Relaxed structures: P41212 MgAs4(100) on I-42d CuGaSe2(110)

2 cells of MgAs4(100) on 4 of CuGaSe2(110), with [010] along [001]; the film is strained by +2.2% and −0.1% in the plane and −0.9% along its normal. The learned potential PET-MAD placed the film on the substrate, for up to three pairs of terminations. DFT then relaxed up to 6 Å on each side of the interface, with the rest of the substrate held and the rest of the film rigid, and the same atoms of each slab alone.

The interface (144 As, 48 Cu, 48 Ga, 36 Mg and 96 Se atoms), relaxed in r2SCAN+rVV10:
372
Lattice="-8.9742 6.4309 0 -9.2166 -12.8617 0 0 0 61.44" pbc="T T F"
Se -12.618 -10.389 6.695
Se -14.801 -3.958 6.695
Se -8.009 -3.958 6.695
Se -10.192 2.473 6.695
Se -17.154 -7.161 7.036
Se -10.363 -7.161 7.036
Se -12.546 -0.73 7.036
Se -5.755 -0.73 7.036
Cu -10.71 -9.452 7.64
Ga -15.115 -6.043 7.615
Ga -8.323 -6.043 7.615
Cu -12.893 -3.021 7.64
Cu -6.102 -3.021 7.64
Ga -10.506 0.388 7.615
Ga -3.715 0.388 7.615
Cu -8.285 3.41 7.64
Cu -15.691 -3.403 8.836
Cu -8.9 -3.403 8.836
Cu -11.083 3.028 8.836
Cu -4.291 3.028 8.836
Se -9.119 -10.439 9.049
Se -13.702 -7.34 9.045
Se -6.91 -7.34 9.045
Ga -11.467 -6.427 9.034
Ga -4.676 -6.427 9.034
Se -11.302 -4.008 9.049
Se -4.511 -4.008 9.049
Se -9.093 -0.909 9.045
Se -2.302 -0.909 9.045
Ga -6.859 0.004 9.034
Ga -0.067 0.004 9.034
Se -6.694 2.423 9.049
Ga -10.284 -9.636 11.005
Se -17.079 -7.215 11.024
Se -10.288 -7.215 11.024
Cu -14.803 -6.438 10.99
Cu -8.011 -6.438 10.99
Se -14.754 -4.03 10.98
Se -7.962 -4.03 10.98
Ga -12.467 -3.205 11.005
Ga -5.675 -3.205 11.005
Se -12.471 -0.784 11.024
Se -5.68 -0.784 11.024
Cu -10.194 -0.008 10.99
Cu -3.403 -0.008 10.99
Se -10.145 2.401 10.98
Se -3.354 2.401 10.98
Ga -7.858 3.226 11.005
Se -9.195 -10.463 12.998
Ga -6.912 -9.646 12.983
Se -13.665 -7.222 12.968
Se -6.873 -7.222 12.968
Cu -11.4 -6.431 12.983
Cu -4.608 -6.431 12.983
Se -11.378 -4.032 12.998
Se -4.587 -4.032 12.998
Ga -9.095 -3.215 12.983
Ga -2.304 -3.215 12.983
Se -9.056 -0.791 12.968
Se -2.265 -0.791 12.968
Cu -6.791 0 12.983
Cu 0 0 12.983
Se -6.77 2.399 12.998
Ga -4.487 3.215 12.983
Se -10.287 -7.247 14.946
Se -12.47 -0.816 14.946
Se -5.678 -0.816 14.946
Se -7.861 5.615 14.946
Se -12.573 -10.438 14.976
Cu -10.308 -9.646 14.961
Ga -14.795 -6.431 14.961
Ga -8.004 -6.431 14.961
Se -14.756 -4.007 14.976
Se -7.965 -4.007 14.976
Cu -12.491 -3.215 14.961
Cu -5.7 -3.215 14.961
Ga -10.187 0 14.961
Ga -3.396 0 14.961
Se -10.148 2.424 14.976
Cu -7.883 3.215 14.961
Se -9.177 -10.438 16.924
Cu -6.912 -9.646 16.939
Ga -11.4 -6.431 16.939
Ga -4.608 -6.431 16.939
Se -11.36 -4.007 16.924
Se -4.569 -4.007 16.924
Cu -9.095 -3.215 16.939
Cu -2.304 -3.215 16.939
Ga -6.791 0 16.939
Ga 0 0 16.939
Se -6.752 2.424 16.924
Cu -4.487 3.215 16.939
Se -13.682 -7.247 16.954
Se -6.891 -7.247 16.954
Se -9.074 -0.816 16.954
Se -2.283 -0.816 16.954
Ga -10.308 -9.646 18.917
Se -17.06 -7.222 18.932
Se -10.269 -7.222 18.932
Cu -14.795 -6.431 18.917
Cu -8.004 -6.431 18.917
Se -14.774 -4.032 18.901
Se -7.983 -4.032 18.901
Ga -12.491 -3.215 18.917
Ga -5.7 -3.215 18.917
Se -12.452 -0.791 18.932
Se -5.661 -0.791 18.932
Cu -10.187 0 18.917
Cu -3.396 0 18.917
Se -10.166 2.399 18.901
Se -3.374 2.399 18.901
Ga -7.883 3.215 18.917
Se -9.195 -10.463 20.91
Ga -6.912 -9.646 20.895
Se -13.665 -7.222 20.879
Se -6.873 -7.222 20.879
Cu -11.4 -6.431 20.895
Cu -4.608 -6.431 20.895
Se -11.378 -4.032 20.91
Se -4.587 -4.032 20.91
Ga -9.095 -3.215 20.895
Ga -2.304 -3.215 20.895
Se -9.056 -0.791 20.879
Se -2.265 -0.791 20.879
Cu -6.791 0 20.895
Cu 0 0 20.895
Se -6.77 2.399 20.91
Ga -4.487 3.215 20.895
Se -12.573 -10.438 22.888
Cu -10.308 -9.646 22.873
Se -10.287 -7.247 22.857
Ga -14.795 -6.431 22.873
Ga -8.004 -6.431 22.873
Se -14.756 -4.007 22.888
Se -7.965 -4.007 22.888
Cu -12.491 -3.215 22.873
Cu -5.7 -3.215 22.873
Se -12.47 -0.816 22.857
Se -5.678 -0.816 22.857
Ga -10.187 0 22.873
Ga -3.396 0 22.873
Se -10.148 2.424 22.888
Cu -7.883 3.215 22.873
Se -7.861 5.615 22.857
Se -9.155 -10.46 24.751
Cu -6.915 -9.613 24.82
Se -13.677 -7.269 24.82
Ga -11.412 -6.405 24.822
Se -11.359 -3.979 24.845
Se -4.579 -3.972 24.849
Cu -9.098 -3.17 24.822
Ga -13.546 0.043 24.845
Ga -6.764 0.033 24.847
Se -6.753 2.452 24.847
Se -6.858 -7.215 24.882
Se -2.282 -0.85 24.878
Se -9.06 -0.77 24.899
Cu -11.255 3.168 24.896
Cu -4.457 3.173 24.906
Ga -8.978 6.404 24.866
Ga -10.361 -9.67 26.681
Se -10.198 -7.228 26.735
Cu -14.897 -6.42 26.696
Se -14.783 -3.997 26.777
Se -8.005 -4.004 26.798
Ga -12.541 -3.161 26.804
Se -5.616 -0.765 26.829
Se -12.344 -0.742 26.816
Se -3.357 2.244 26.825
Cu -7.944 -6.42 26.86
Ga -5.72 -3.184 26.862
Se -10.132 2.341 26.859
Ga -7.839 3.224 26.891
Se -7.909 5.639 26.904
Cu -3.232 -0.189 27.016
Cu -9.945 -0.143 27.094
Cu -4.813 -6.14 28.328
Ga -2.587 -2.806 28.282
Ga -9.31 -2.72 28.311
Cu -7.158 0.183 28.306
Se -13.52 -7.365 28.397
Se -9.033 -10.579 28.474
Cu -11.349 -6.28 28.592
Ga -6.848 -9.44 28.747
Se -11.372 -3.901 28.832
Se -6.883 -7.038 28.906
Se -4.636 -3.872 28.909
Se -6.798 2.45 28.908
Ga -4.431 3.124 28.879
Cu -8.943 6.264 29.065
Se -2.335 -0.694 29.171
Se -9.085 -0.651 29.258
Mg -14.964 -6.862 30.363
Mg -10.418 -9.886 30.477
As -10.609 -7.29 30.56
As -15.099 -4.247 30.683
As -7.389 -5.587 30.995
As -3.567 2.11 30.975
As -8.073 5.278 31.035
As -11.827 -2.195 31.078
As -12.712 -7.065 31.749
As -8.235 -10.36 31.855
Mg -3.043 -0.323 32.225
As -9.125 -6.645 32.323
As -13.562 -3.369 32.312
As -5.478 -5.877 32.416
Mg -7.577 3.036 32.394
As -9.986 -2.692 32.498
As -2.848 -2.962 32.824
As -7.34 0.35 32.797
As -12.655 -9.197 32.908
As -17.127 -6.087 32.966
As -6.289 -3.754 33.353
As -10.763 -0.533 33.352
As -8.273 -8.615 33.507
As -12.78 -5.382 33.477
As -1.158 0.733 33.83
As -5.607 3.98 33.889
As -5.21 0.301 33.997
As -9.731 3.514 34.067
Mg -5.802 -7.898 34.221
Mg -10.293 -4.75 34.25
As -4.283 -3.346 34.747
As -8.73 -0.089 34.738
Mg -10.437 -9.62 34.86
Mg -14.933 -6.358 34.867
As -7.864 -4.104 35.22
As -12.346 -0.887 35.21
As -5.444 2.23 35.543
As -0.982 -0.958 35.561
As -10.637 -7.052 35.705
As -15.123 -3.802 35.701
As -5.104 -1.301 35.828
As -9.602 1.898 35.872
As -7.148 -6.213 36.165
As -11.635 -2.997 36.165
As -3.182 2.209 36.368
As -7.67 5.425 36.368
As -8.338 -10.211 36.76
As -12.825 -6.996 36.76
Mg -7.602 -1.941 36.871
Mg -12.089 1.274 36.871
Mg -3.046 -0.319 37.44
Mg -7.533 2.896 37.44
As -9.149 -6.61 37.565
As -13.636 -3.394 37.565
As -5.542 -5.825 37.949
As -10.029 -2.61 37.949
As -12.555 -9.017 38.158
As -17.042 -5.802 38.158
As -2.861 -2.893 38.369
As -7.348 0.323 38.369
As -8.387 -8.661 38.631
As -12.874 -5.445 38.631
As -6.343 -3.734 38.84
As -10.83 -0.518 38.84
As -1.097 0.706 39.044
As -5.584 3.922 39.044
As -5.159 0.265 39.428
As -9.646 3.48 39.428
Mg -5.89 -8.007 39.545
Mg -10.377 -4.792 39.545
Mg -10.451 -9.627 40.121
Mg -14.938 -6.412 40.121
As -4.343 -3.335 40.244
As -8.83 -0.12 40.244
As -7.949 -4.123 40.622
As -12.436 -0.908 40.622
As -0.942 -0.933 40.832
As -5.43 2.283 40.832
As -10.636 -7.052 41.048
As -15.123 -3.836 41.048
As -5.111 -1.284 41.302
As -9.598 1.931 41.302
As -7.148 -6.213 41.519
As -11.635 -2.997 41.519
As -3.182 2.209 41.722
As -7.67 5.425 41.722
As -8.338 -10.211 42.113
As -12.825 -6.996 42.113
Mg -7.602 -1.941 42.225
Mg -12.089 1.274 42.225
Mg -3.046 -0.319 42.794
Mg -7.533 2.896 42.794
As -9.149 -6.61 42.919
As -13.636 -3.394 42.919
As -5.542 -5.825 43.303
As -10.029 -2.61 43.303
As -12.555 -9.017 43.511
As -17.042 -5.802 43.511
As -2.861 -2.893 43.722
As -7.348 0.323 43.722
As -8.387 -8.661 43.985
As -12.874 -5.445 43.985
As -6.343 -3.734 44.194
As -10.83 -0.518 44.194
As -1.097 0.706 44.398
As -5.584 3.922 44.398
As -5.159 0.265 44.782
As -9.646 3.48 44.782
Mg -5.89 -8.007 44.898
Mg -10.377 -4.792 44.898
Mg -10.451 -9.627 45.475
Mg -14.938 -6.412 45.475
As -4.343 -3.335 45.597
As -8.83 -0.12 45.597
As -7.949 -4.123 45.976
As -12.436 -0.908 45.976
As -0.942 -0.933 46.186
As -5.43 2.283 46.186
As -10.636 -7.052 46.402
As -15.123 -3.836 46.402
As -5.111 -1.284 46.656
As -9.598 1.931 46.656
As -7.148 -6.213 46.873
As -11.635 -2.997 46.873
As -3.182 2.209 47.075
As -7.67 5.425 47.075
As -8.338 -10.211 47.467
As -12.825 -6.996 47.467
Mg -7.602 -1.941 47.579
Mg -12.089 1.274 47.579
Mg -3.046 -0.319 48.148
Mg -7.533 2.896 48.148
As -9.149 -6.61 48.273
As -13.636 -3.394 48.273
As -5.542 -5.825 48.656
As -10.029 -2.61 48.656
As -12.555 -9.017 48.865
As -17.042 -5.802 48.865
As -2.861 -2.893 49.076
As -7.348 0.323 49.076
As -8.413 -8.67 49.334
As -12.9 -5.454 49.334
As -6.367 -3.729 49.46
As -10.854 -0.513 49.46
As -1.083 0.693 49.773
As -5.57 3.908 49.773
Mg -5.934 -7.992 50.174
Mg -10.421 -4.777 50.174
As -5.19 0.245 50.203
As -9.677 3.461 50.203
Mg -10.472 -9.702 50.793
Mg -14.959 -6.487 50.793
As -4.426 -3.256 50.906
As -8.913 -0.04 50.906
As -7.988 -4.226 51.171
As -12.475 -1.011 51.171
As -1.03 -0.933 51.581
As -5.517 2.282 51.581
As -10.542 -7.083 51.84
As -15.029 -3.868 51.84
As -5.162 -1.272 52.099
As -9.649 1.943 52.099
As -6.872 -6.11 52.233
As -11.359 -2.895 52.233
As -3.231 2.061 52.394
As -7.719 5.277 52.394
Mg -7.794 -1.974 52.496
Mg -12.281 1.241 52.496
As -8.344 -10.036 52.774
As -12.831 -6.821 52.774
As -11.74 -8.888 53.519
As -16.227 -5.673 53.519
As -8.873 -6.605 53.604
As -13.36 -3.39 53.604
As -5.453 -5.29 54.044
As -9.94 -2.075 54.044
Mg -5.793 -7.754 54.55
Mg -10.28 -4.539 54.55
As -8.282 -8.656 54.786
As -12.769 -5.441 54.786

The strained slab of P41212 MgAs4(100) alone (144 As and 36 Mg atoms), relaxed in r2SCAN+rVV10:
180
Lattice="-8.9742 6.4309 0 -9.2166 -12.8617 0 0 0 38.4" pbc="T T F"
As -10.564 -7.154 6.89
As -15.051 -3.939 6.89
Mg -10.617 -9.813 7.133
Mg -15.104 -6.598 7.134
As -3.688 2.043 7.625
As -8.175 5.258 7.625
As -8.206 -10.44 8.093
As -12.692 -7.224 8.093
As -6.988 -6.998 8.171
As -11.475 -3.78 8.173
As -9.292 -6.644 8.89
As -13.78 -3.429 8.89
Mg -3.093 -0.046 9.176
Mg -7.58 3.168 9.175
As -5.39 -5.697 9.265
As -9.873 -2.482 9.267
As -12.579 -9.274 9.476
As -17.066 -6.058 9.477
As -2.928 -2.765 9.588
As -7.415 0.448 9.585
As -8.289 -8.713 9.859
As -12.775 -5.498 9.86
As -6.363 -3.628 10.115
As -10.85 -0.414 10.115
As -10.23 -12.021 10.525
As -14.717 -8.805 10.524
As -5.294 0.377 10.784
As -9.779 3.592 10.785
Mg -5.825 -7.911 10.939
Mg -10.311 -4.695 10.94
Mg -10.463 -9.556 11.535
Mg -14.95 -6.341 11.535
As -4.351 -3.226 11.501
As -8.837 -0.011 11.499
As -7.916 -4.076 11.937
As -12.405 -0.86 11.937
As -0.942 -0.849 12.239
As -5.43 2.366 12.239
As -10.62 -6.999 12.369
As -15.108 -3.783 12.369
As -5.153 -1.204 12.623
As -9.64 2.01 12.623
As -7.137 -6.176 12.848
As -11.624 -2.96 12.848
As -3.172 2.246 13.051
As -7.659 5.461 13.051
As -8.327 -10.175 13.442
As -12.814 -6.959 13.442
Mg -7.591 -1.904 13.554
Mg -12.078 1.311 13.554
Mg -3.035 -0.282 14.123
Mg -7.523 2.933 14.123
As -9.138 -6.573 14.248
As -13.625 -3.357 14.248
As -5.532 -5.788 14.632
As -10.019 -2.573 14.632
As -12.544 -8.98 14.841
As -17.031 -5.765 14.841
As -2.85 -2.856 15.052
As -7.337 0.36 15.052
As -8.376 -8.624 15.314
As -12.863 -5.408 15.314
As -6.332 -3.697 15.523
As -10.819 -0.481 15.523
As -1.086 0.743 15.727
As -5.573 3.959 15.727
As -5.148 0.302 16.111
As -9.635 3.517 16.111
Mg -5.879 -7.97 16.228
Mg -10.366 -4.755 16.228
Mg -10.44 -9.59 16.804
Mg -14.927 -6.375 16.804
As -4.332 -3.298 16.927
As -8.82 -0.083 16.927
As -7.938 -4.086 17.305
As -12.425 -0.871 17.305
As -0.932 -0.896 17.515
As -5.419 2.32 17.515
As -10.625 -7.015 17.731
As -15.112 -3.799 17.731
As -5.1 -1.247 17.985
As -9.587 1.968 17.985
As -7.137 -6.176 18.202
As -11.624 -2.96 18.202
As -3.172 2.246 18.405
As -7.659 5.461 18.405
As -8.327 -10.175 18.796
As -12.814 -6.959 18.796
Mg -7.591 -1.904 18.908
Mg -12.078 1.311 18.908
Mg -3.035 -0.282 19.477
Mg -7.523 2.933 19.477
As -9.138 -6.573 19.602
As -13.625 -3.357 19.602
As -5.532 -5.788 19.985
As -10.019 -2.573 19.985
As -12.544 -8.98 20.194
As -17.031 -5.765 20.194
As -2.85 -2.856 20.405
As -7.337 0.36 20.405
As -8.376 -8.624 20.667
As -12.863 -5.408 20.667
As -6.332 -3.697 20.877
As -10.819 -0.481 20.877
As -1.086 0.743 21.081
As -5.573 3.959 21.081
As -5.148 0.302 21.465
As -9.635 3.517 21.465
Mg -5.879 -7.97 21.581
Mg -10.366 -4.755 21.581
Mg -10.44 -9.59 22.158
Mg -14.927 -6.375 22.158
As -4.332 -3.298 22.28
As -8.82 -0.083 22.28
As -7.938 -4.086 22.659
As -12.425 -0.871 22.659
As -0.932 -0.896 22.869
As -5.419 2.32 22.869
As -10.625 -7.015 23.085
As -15.112 -3.799 23.085
As -5.1 -1.247 23.338
As -9.587 1.968 23.338
As -7.137 -6.176 23.555
As -11.624 -2.96 23.555
As -3.172 2.246 23.758
As -7.659 5.461 23.758
As -8.327 -10.175 24.15
As -12.814 -6.959 24.15
Mg -7.591 -1.904 24.262
Mg -12.078 1.311 24.262
Mg -3.035 -0.282 24.83
Mg -7.523 2.933 24.83
As -9.138 -6.573 24.956
As -13.625 -3.357 24.956
As -5.532 -5.788 25.339
As -10.019 -2.573 25.339
As -12.544 -8.98 25.548
As -17.031 -5.765 25.548
As -2.85 -2.856 25.759
As -7.337 0.36 25.759
As -8.402 -8.633 26.017
As -12.89 -5.417 26.017
As -6.356 -3.692 26.143
As -10.843 -0.476 26.143
As -1.072 0.729 26.456
As -5.56 3.945 26.456
Mg -5.923 -7.955 26.857
Mg -10.41 -4.74 26.857
As -5.179 0.282 26.886
As -9.667 3.498 26.886
Mg -10.461 -9.665 27.476
Mg -14.948 -6.45 27.476
As -4.415 -3.219 27.589
As -8.902 -0.003 27.589
As -7.977 -4.189 27.854
As -12.464 -0.974 27.854
As -1.019 -0.896 28.264
As -5.506 2.319 28.264
As -10.531 -7.046 28.523
As -15.018 -3.831 28.523
As -5.151 -1.236 28.782
As -9.638 1.98 28.782
As -6.861 -6.074 28.916
As -11.348 -2.858 28.916
As -3.221 2.098 29.077
As -7.708 5.313 29.077
Mg -7.783 -1.937 29.179
Mg -12.27 1.278 29.179
As -8.333 -9.999 29.457
As -12.82 -6.784 29.457
As -11.729 -8.851 30.202
As -16.216 -5.636 30.202
As -8.862 -6.568 30.286
As -13.349 -3.353 30.286
As -5.442 -5.253 30.727
As -9.929 -2.038 30.727
Mg -5.782 -7.717 31.233
Mg -10.269 -4.502 31.233
As -8.271 -8.619 31.469
As -12.758 -5.404 31.469

The interface (144 As, 48 Cu, 48 Ga, 36 Mg and 96 Se atoms), relaxed in r2SCAN+rVV10:
372
Lattice="-8.9742 6.4309 0 -9.2166 -12.8617 0 0 0 64" pbc="T T F"
Se -12.618 -10.389 7.383
Se -14.801 -3.958 7.383
Se -8.009 -3.958 7.383
Se -10.192 2.473 7.383
Se -17.154 -7.161 7.724
Se -10.363 -7.161 7.724
Se -12.546 -0.73 7.724
Se -5.755 -0.73 7.724
Cu -10.71 -9.452 8.328
Ga -15.115 -6.043 8.303
Ga -8.323 -6.043 8.303
Cu -12.893 -3.021 8.328
Cu -6.102 -3.021 8.328
Ga -10.506 0.388 8.303
Ga -3.715 0.388 8.303
Cu -8.285 3.41 8.328
Cu -15.691 -3.403 9.524
Cu -8.9 -3.403 9.524
Cu -11.083 3.028 9.524
Cu -4.291 3.028 9.524
Se -9.119 -10.439 9.737
Se -13.702 -7.34 9.732
Se -6.91 -7.34 9.732
Ga -11.467 -6.427 9.722
Ga -4.676 -6.427 9.722
Se -11.302 -4.008 9.737
Se -4.511 -4.008 9.737
Se -9.093 -0.909 9.732
Se -2.302 -0.909 9.732
Ga -6.859 0.004 9.722
Ga -0.067 0.004 9.722
Se -6.694 2.423 9.737
Ga -10.284 -9.636 11.692
Se -17.079 -7.215 11.712
Se -10.288 -7.215 11.712
Cu -14.803 -6.438 11.678
Cu -8.011 -6.438 11.678
Se -14.754 -4.03 11.668
Se -7.962 -4.03 11.668
Ga -12.467 -3.205 11.692
Ga -5.675 -3.205 11.692
Se -12.471 -0.784 11.712
Se -5.68 -0.784 11.712
Cu -10.194 -0.008 11.678
Cu -3.403 -0.008 11.678
Se -10.145 2.401 11.668
Se -3.354 2.401 11.668
Ga -7.858 3.226 11.692
Se -9.195 -10.463 13.686
Ga -6.912 -9.646 13.671
Se -13.665 -7.222 13.656
Se -6.873 -7.222 13.656
Cu -11.4 -6.431 13.671
Cu -4.608 -6.431 13.671
Se -11.378 -4.032 13.686
Se -4.587 -4.032 13.686
Ga -9.095 -3.215 13.671
Ga -2.304 -3.215 13.671
Se -9.056 -0.791 13.656
Se -2.265 -0.791 13.656
Cu -6.791 0 13.671
Cu 0 0 13.671
Se -6.77 2.399 13.686
Ga -4.487 3.215 13.671
Cu -10.308 -9.646 15.649
Se -10.287 -7.247 15.634
Ga -14.795 -6.431 15.649
Ga -8.004 -6.431 15.649
Cu -12.491 -3.215 15.649
Cu -5.7 -3.215 15.649
Se -12.47 -0.816 15.634
Se -5.678 -0.816 15.634
Ga -10.187 0 15.649
Ga -3.396 0 15.649
Cu -7.883 3.215 15.649
Se -7.861 5.615 15.634
Se -12.573 -10.438 15.664
Se -14.756 -4.007 15.664
Se -7.965 -4.007 15.664
Se -10.148 2.424 15.664
Se -9.177 -10.438 17.611
Cu -6.912 -9.646 17.627
Se -13.682 -7.247 17.642
Se -6.891 -7.247 17.642
Ga -11.4 -6.431 17.627
Ga -4.608 -6.431 17.627
Se -11.36 -4.007 17.611
Se -4.569 -4.007 17.611
Cu -9.095 -3.215 17.627
Cu -2.304 -3.215 17.627
Se -9.074 -0.816 17.642
Se -2.283 -0.816 17.642
Ga -6.791 0 17.627
Ga 0 0 17.627
Se -6.752 2.424 17.611
Cu -4.487 3.215 17.627
Ga -10.308 -9.646 19.605
Se -17.06 -7.222 19.62
Se -10.269 -7.222 19.62
Cu -14.795 -6.431 19.605
Cu -8.004 -6.431 19.605
Se -14.774 -4.032 19.589
Se -7.983 -4.032 19.589
Ga -12.491 -3.215 19.605
Ga -5.7 -3.215 19.605
Se -12.452 -0.791 19.62
Se -5.661 -0.791 19.62
Cu -10.187 0 19.605
Cu -3.396 0 19.605
Se -10.166 2.399 19.589
Se -3.374 2.399 19.589
Ga -7.883 3.215 19.605
Se -9.195 -10.463 21.598
Ga -6.912 -9.646 21.582
Se -13.665 -7.222 21.567
Se -6.873 -7.222 21.567
Cu -11.4 -6.431 21.582
Cu -4.608 -6.431 21.582
Se -11.378 -4.032 21.598
Se -4.587 -4.032 21.598
Ga -9.095 -3.215 21.582
Ga -2.304 -3.215 21.582
Se -9.056 -0.791 21.567
Se -2.265 -0.791 21.567
Cu -6.791 0 21.582
Cu 0 0 21.582
Se -6.77 2.399 21.598
Ga -4.487 3.215 21.582
Se -10.287 -7.247 23.545
Se -12.47 -0.816 23.545
Se -5.678 -0.816 23.545
Se -7.861 5.615 23.545
Se -12.573 -10.438 23.576
Cu -10.308 -9.646 23.56
Ga -14.795 -6.431 23.56
Ga -8.004 -6.431 23.56
Se -14.756 -4.007 23.576
Se -7.965 -4.007 23.576
Cu -12.491 -3.215 23.56
Cu -5.7 -3.215 23.56
Ga -10.187 0 23.56
Ga -3.396 0 23.56
Se -10.148 2.424 23.576
Cu -7.883 3.215 23.56
Ga -9.221 -12.846 25.518
Se -9.138 -10.43 25.456
Se -13.67 -7.251 25.523
Se -11.369 -4.009 25.508
Se -4.591 -3.99 25.525
Cu -9.109 -3.195 25.531
Se -2.27 -0.85 25.544
Ga -6.782 0.027 25.524
Se -6.747 2.447 25.514
Cu -13.682 -9.656 25.565
Se -6.855 -7.235 25.552
Ga -11.377 -6.431 25.566
Cu -15.844 -3.21 25.581
Se -9.069 -0.786 25.586
Ga -13.543 0.014 25.55
Cu -11.282 3.168 25.568
Ga -10.302 -9.626 27.413
Cu -14.811 -6.382 27.446
Se -17.068 -7.211 27.502
Se -10.191 -7.213 27.545
Se -8.014 -4.066 27.485
Ga -12.503 -3.252 27.517
Ga -5.767 -3.194 27.512
Se -12.36 -0.806 27.51
Se -5.649 -0.763 27.513
Se -10.161 2.322 27.516
Se -3.326 2.278 27.456
Ga -7.893 3.23 27.509
Cu -7.871 -6.526 27.592
Se -14.784 -3.988 27.599
Cu -3.274 -0.169 27.632
Cu -9.985 -0.175 27.779
Cu -4.959 -6.227 28.915
Ga -2.651 -2.815 28.884
Ga -9.378 -2.777 28.96
Cu -7.214 0.208 28.969
Se -13.463 -7.298 29.187
Se -9.017 -10.516 29.254
Cu -0.16 -0.152 29.429
Ga -4.532 3.168 29.385
Se -11.372 -3.962 29.515
Se -4.66 -3.944 29.514
Se -6.873 2.503 29.532
Ga -6.771 -9.377 29.628
Cu -11.243 -6.398 29.634
Se -6.969 -7.043 29.71
Se -2.442 -0.699 29.782
Se -9.101 -0.712 29.935
Mg -15.088 -6.679 30.992
Mg -10.442 -9.683 31.192
As -8.336 5.542 31.541
As -3.716 2.414 31.556
As -14.797 -4.184 31.744
As -10.256 -7.153 31.774
As -9.196 -11.625 32.518
As -13.638 -8.322 32.514
As -12.529 -3.911 32.797
As -8.011 -7.171 32.871
Mg -4.052 0.526 33.44
Mg -8.543 3.769 33.474
As -11.641 -7.61 33.728
As -16.183 -4.471 33.738
As -1.597 1.126 34.28
As -6.054 4.338 34.258
As -12.912 -2.133 34.437
As -4.345 -1.925 34.48
As -8.811 1.301 34.477
As -8.329 -5.509 34.648
As -8.002 -8.806 34.713
As -12.501 -5.52 34.661
As -6.095 -5.213 35.075
As -10.686 -2.074 35.059
As -0.902 -0.964 35.181
As -5.358 2.249 35.166
As -6.565 -1.714 35.526
As -11.04 1.49 35.504
Mg -10.474 -9.458 35.715
Mg -14.949 -6.253 35.706
Mg -6.013 -7.895 36.314
Mg -10.506 -4.645 36.307
As -2.962 -1.384 36.428
As -7.427 1.851 36.416
As -12.907 -10.167 36.85
As -17.404 -6.949 36.842
As -10.774 -0.499 36.943
As -6.268 -3.674 36.992
As -10.286 -7.216 37.207
As -14.768 -4.015 37.208
As -6.584 -0.193 37.445
As -11.071 3 37.436
As -9.287 -11.285 37.681
As -13.774 -8.07 37.681
As -8.523 -3.63 37.883
As -13.01 -0.414 37.883
As -8.097 -7.287 38.275
As -12.584 -4.071 38.275
Mg -4.104 0.521 38.387
Mg -8.591 3.736 38.387
Mg -4.172 -4.317 38.955
Mg -8.659 -1.102 38.955
As -11.773 -7.673 39.081
As -16.26 -4.457 39.081
As -1.676 1.189 39.464
As -6.163 4.404 39.464
As -8.368 -5.266 39.673
As -12.855 -2.05 39.673
As -4.358 -1.744 39.884
As -8.845 1.472 39.884
As -8.048 -8.837 40.146
As -12.535 -5.622 40.146
As -0.876 -0.903 40.355
As -5.363 2.313 40.355
As -6.122 -5.343 40.56
As -10.609 -2.127 40.56
As -6.547 -1.686 40.943
As -11.034 1.53 40.943
Mg -10.545 -9.491 41.06
Mg -15.032 -6.275 41.06
Mg -5.985 -7.871 41.636
Mg -10.472 -4.655 41.636
As -2.875 -1.301 41.759
As -7.362 1.914 41.759
As -12.973 -10.159 42.137
As -17.46 -6.944 42.137
As -6.276 -3.704 42.347
As -10.763 -0.488 42.347
As -10.287 -7.231 42.564
As -14.774 -4.015 42.564
As -6.595 -0.136 42.817
As -11.082 3.079 42.817
As -9.287 -11.285 43.034
As -13.774 -8.07 43.034
As -8.523 -3.63 43.237
As -13.01 -0.414 43.237
As -8.097 -7.287 43.628
As -12.584 -4.071 43.628
Mg -4.104 0.521 43.74
Mg -8.591 3.736 43.74
Mg -4.172 -4.317 44.309
Mg -8.659 -1.102 44.309
As -11.773 -7.673 44.434
As -16.26 -4.457 44.434
As -1.676 1.189 44.818
As -6.163 4.404 44.818
As -8.368 -5.266 45.027
As -12.855 -2.05 45.027
As -4.358 -1.744 45.238
As -8.845 1.472 45.238
As -8.048 -8.837 45.5
As -12.535 -5.622 45.5
As -0.876 -0.903 45.709
As -5.363 2.313 45.709
As -6.122 -5.343 45.913
As -10.609 -2.127 45.913
As -6.547 -1.686 46.297
As -11.034 1.53 46.297
Mg -10.545 -9.491 46.414
Mg -15.032 -6.275 46.414
Mg -5.985 -7.871 46.99
Mg -10.472 -4.655 46.99
As -2.875 -1.301 47.112
As -7.362 1.914 47.112
As -12.973 -10.159 47.491
As -17.46 -6.944 47.491
As -6.276 -3.704 47.701
As -10.763 -0.488 47.701
As -10.287 -7.231 47.917
As -14.774 -4.015 47.917
As -6.595 -0.136 48.171
As -11.082 3.079 48.171
As -9.287 -11.285 48.388
As -13.774 -8.07 48.388
As -8.523 -3.63 48.59
As -13.01 -0.414 48.59
As -8.097 -7.287 48.982
As -12.584 -4.071 48.982
Mg -4.104 0.521 49.094
Mg -8.591 3.736 49.094
Mg -4.172 -4.317 49.663
Mg -8.659 -1.102 49.663
As -11.773 -7.673 49.788
As -16.26 -4.457 49.788
As -1.676 1.189 50.172
As -6.163 4.404 50.172
As -8.368 -5.266 50.38
As -12.855 -2.05 50.38
As -4.358 -1.744 50.591
As -8.845 1.472 50.591
As -8.04 -8.845 50.839
As -12.527 -5.629 50.839
As -0.862 -0.902 51.078
As -5.349 2.314 51.078
As -6.114 -5.39 51.2
As -10.601 -2.174 51.2
As -6.573 -1.6 51.605
As -11.06 1.616 51.605
Mg -10.482 -9.5 51.794
Mg -14.97 -6.284 51.794
Mg -6.002 -7.927 52.355
Mg -10.49 -4.711 52.355
As -2.885 -1.266 52.496
As -7.372 1.95 52.496
As -12.987 -10.044 52.834
As -17.474 -6.829 52.834
As -6.315 -3.666 52.88
As -10.802 -0.451 52.88
As -10.25 -7.245 53.292
As -14.737 -4.029 53.292
As -6.582 -0.112 53.531
As -11.069 3.104 53.531
As -9.244 -11.213 53.624
As -13.731 -7.997 53.624
As -8.493 -3.674 53.843
As -12.98 -0.458 53.843
As -8.042 -7.291 54.287
As -12.529 -4.076 54.287
Mg -4.349 -4.391 54.571
Mg -8.836 -1.176 54.571
As -11.838 -7.671 55.11
As -16.325 -4.455 55.11
As -8.016 -5.211 55.668
As -12.503 -1.995 55.668
As -8.066 -8.815 56.181
As -12.554 -5.599 56.181
Mg -5.838 -7.472 56.559
Mg -10.325 -4.257 56.559
As -5.874 -4.893 56.67
As -10.361 -1.678 56.67
